Relaxed structures: monolayer WSSe (S side down) on NiSi2(110)

The learned potential PET-MAD placed the sheet on the contact. DFT then relaxed the sheet and the contact's outer planes.

The sheet on a slab of the contact (Ni25S12Se12Si50W12), relaxed in r2SCAN+rVV10:
111
Lattice="-9.699 0 0 3.233 -11.1994 0 0 0 27.964" pbc="T T F"
Si -3.233 -8.96 6.987
Si 1.617 -8.96 6.987
Si -4.849 -6.72 6.987
Si 0 -6.72 6.987
Si -6.466 -4.48 6.987
Si -1.617 -4.48 6.987
Si -8.082 -2.24 6.987
Si -3.233 -2.24 6.987
Si -4.849 0 6.987
Si 0 0 6.987
Ni -5.658 -8.96 7.075
Ni -2.425 -6.72 7.075
Ni 0.808 -4.48 7.075
Ni -5.658 -2.24 7.075
Ni -2.425 0 7.075
Si -4.849 -10.079 8.847
Si 0 -10.079 8.847
Si -6.466 -7.84 8.847
Si -1.616 -7.84 8.847
Si -3.233 -5.6 8.847
Si 1.616 -5.6 8.847
Si -4.849 -3.36 8.847
Si 0 -3.36 8.847
Si -6.466 -1.12 8.847
Si -1.616 -1.12 8.847
Ni -2.425 -10.079 8.923
Ni 0.808 -7.84 8.923
Ni -5.658 -5.6 8.923
Ni -2.425 -3.36 8.923
Ni -8.891 -1.12 8.923
Si -3.233 -8.96 10.745
Si 1.617 -8.96 10.745
Si -4.849 -6.72 10.745
Si 0 -6.72 10.745
Si -6.466 -4.48 10.745
Si -1.617 -4.48 10.745
Si -8.082 -2.24 10.745
Si -3.233 -2.24 10.745
Si -4.849 0 10.745
Si 0 0 10.745
Ni -5.658 -8.96 10.755
Ni -2.425 -6.72 10.755
Ni 0.808 -4.48 10.755
Ni -5.658 -2.24 10.755
Ni -2.425 0 10.755
Ni -2.425 -10.079 12.555
Ni 0.808 -7.84 12.555
Ni -5.658 -5.6 12.555
Ni -2.425 -3.36 12.555
Ni -8.891 -1.12 12.555
Si -4.849 -10.079 12.668
Si 0 -10.079 12.668
Si -6.466 -7.84 12.668
Si -1.616 -7.84 12.668
Si -3.233 -5.6 12.668
Si 1.616 -5.6 12.668
Si -4.849 -3.36 12.668
Si 0 -3.36 12.668
Si -6.466 -1.12 12.668
Si -1.616 -1.12 12.668
Ni -5.661 -8.964 14.445
Ni -2.422 -6.717 14.444
Si -1.646 -11.14 14.511
Si -3.21 -9.014 14.521
Si 1.591 -8.905 14.516
Si 0.022 -6.782 14.514
Si -4.868 -6.658 14.522
Si -6.443 -4.534 14.518
Ni 0.808 -4.477 14.453
Si -1.642 -4.418 14.518
Si -3.197 -2.301 14.517
Si -8.112 -2.176 14.527
Ni -5.657 -2.239 14.457
Si -9.675 -0.069 14.523
Ni -2.425 -0.002 14.461
S -6.337 -10.72 17.798
S -3.123 -10.73 17.787
S 0.131 -10.723 17.764
S -4.735 -7.93 17.793
S -1.496 -7.923 17.768
S 1.75 -7.918 17.788
S -6.35 -5.126 17.802
S -3.116 -5.124 17.772
S 0.134 -5.115 17.777
S -7.958 -2.323 17.803
S -4.743 -2.326 17.776
S -1.483 -2.321 17.771
W -4.725 -9.792 19.329
W -1.496 -9.792 19.299
W 1.74 -9.787 19.314
W -6.344 -6.989 19.329
W -3.111 -6.99 19.307
W 0.125 -6.99 19.306
W -7.959 -4.189 19.329
W -4.729 -4.192 19.313
W -1.494 -4.187 19.303
W -6.346 -1.388 19.325
W -3.109 -1.393 19.298
W 0.123 -1.39 19.323
Se -6.349 -10.722 21.023
Se -3.101 -10.72 21.019
Se 0.119 -10.728 20.998
Se -4.72 -7.92 21.021
Se -1.492 -7.926 21
Se 1.732 -7.923 21.017
Se -6.339 -5.12 21.026
Se -3.106 -5.124 21.005
Se 0.114 -5.126 21.01
Se -7.962 -2.321 21.028
Se -4.719 -2.323 21.009
Se -1.501 -2.325 21.006

The sheet on a slab of the contact (Ni30S12Se12Si60W12), relaxed in r2SCAN+rVV10:
126
Lattice="-9.699 0 0 3.233 -11.1994 0 0 0 29.8433" pbc="T T F"
Si -4.849 -10.079 7.016
Si 0 -10.079 7.016
Si -6.466 -7.84 7.016
Si -1.616 -7.84 7.016
Si -3.233 -5.6 7.016
Si 1.616 -5.6 7.016
Si -4.849 -3.36 7.016
Si 0 -3.36 7.016
Si -6.466 -1.12 7.016
Si -1.616 -1.12 7.016
Ni -2.425 -10.079 7.072
Ni 0.808 -7.84 7.072
Ni -5.658 -5.6 7.072
Ni -2.425 -3.36 7.072
Ni -8.891 -1.12 7.072
Si -3.233 -8.96 8.832
Si 1.617 -8.96 8.832
Si -4.849 -6.72 8.832
Si 0 -6.72 8.832
Si -6.466 -4.48 8.832
Si -1.617 -4.48 8.832
Si -8.082 -2.24 8.832
Si -3.233 -2.24 8.832
Si -4.849 0 8.832
Si 0 0 8.832
Ni -5.658 -8.96 8.986
Ni -2.425 -6.72 8.986
Ni 0.808 -4.48 8.986
Ni -5.658 -2.24 8.986
Ni -2.425 0 8.986
Ni -2.425 -10.079 10.713
Ni 0.808 -7.84 10.713
Ni -5.658 -5.6 10.713
Ni -2.425 -3.36 10.713
Ni -8.891 -1.12 10.713
Si -4.849 -10.079 10.791
Si 0 -10.079 10.791
Si -6.466 -7.84 10.791
Si -1.616 -7.84 10.791
Si -3.233 -5.6 10.791
Si 1.616 -5.6 10.791
Si -4.849 -3.36 10.791
Si 0 -3.36 10.791
Si -6.466 -1.12 10.791
Si -1.616 -1.12 10.791
Si -3.233 -8.96 12.604
Si 1.617 -8.96 12.604
Si -4.849 -6.72 12.604
Si 0 -6.72 12.604
Si -6.466 -4.48 12.604
Si -1.617 -4.48 12.604
Si -8.082 -2.24 12.604
Si -3.233 -2.24 12.604
Si -4.849 0 12.604
Si 0 0 12.604
Ni -5.658 -8.96 12.684
Ni -2.425 -6.72 12.684
Ni 0.808 -4.48 12.684
Ni -5.658 -2.24 12.684
Ni -2.425 0 12.684
Ni -2.425 -10.079 14.396
Ni 0.808 -7.84 14.396
Ni -5.658 -5.6 14.396
Ni -2.425 -3.36 14.396
Ni -8.891 -1.12 14.396
Si -4.849 -10.079 14.576
Si 0 -10.079 14.576
Si -6.466 -7.84 14.576
Si -1.616 -7.84 14.576
Si -3.233 -5.6 14.576
Si 1.616 -5.6 14.576
Si -4.849 -3.36 14.576
Si 0 -3.36 14.576
Si -6.466 -1.12 14.576
Si -1.616 -1.12 14.576
Ni 0.808 -4.482 16.348
Ni -5.659 -2.24 16.341
Ni 0.81 -11.197 16.35
Si -1.641 -11.133 16.392
Ni -5.659 -8.959 16.356
Si -3.205 -9.023 16.393
Si 1.585 -8.898 16.383
Si 0.032 -6.782 16.387
Si -4.88 -6.66 16.391
Ni -2.425 -6.722 16.358
Si -6.443 -4.545 16.386
Si -1.641 -4.417 16.381
Si -3.21 -2.293 16.386
Si -8.106 -2.186 16.386
Si -9.672 -0.061 16.381
S -6.469 -9.117 19.626
S -0.027 -9.125 19.63
S -1.651 -6.329 19.634
S 1.607 -6.321 19.624
S -6.476 -3.517 19.647
S -3.264 -3.529 19.647
S -0.014 -3.522 19.62
S -8.087 -0.717 19.638
S -1.643 -0.72 19.622
S -3.252 -9.123 19.66
S -4.863 -6.322 19.657
S -4.872 -0.728 19.655
W -6.481 -10.989 21.157
W -3.25 -10.989 21.185
W -0.02 -10.987 21.168
W -4.866 -8.187 21.182
W -1.634 -8.191 21.175
W 1.599 -8.189 21.155
W -6.483 -5.388 21.174
W -3.253 -5.389 21.183
W -0.018 -5.392 21.152
W -8.1 -2.586 21.166
W -4.867 -2.591 21.187
W -1.637 -2.591 21.156
Se -6.491 -9.126 22.861
Se -3.249 -9.12 22.883
Se -0.01 -9.121 22.864
Se -4.871 -6.321 22.882
Se -1.626 -6.321 22.867
Se 1.592 -6.325 22.857
Se -6.492 -3.522 22.875
Se -3.242 -3.519 22.876
Se -0.02 -3.527 22.853
Se -8.109 -0.724 22.869
Se -4.862 -0.72 22.881
Se -1.631 -0.725 22.856
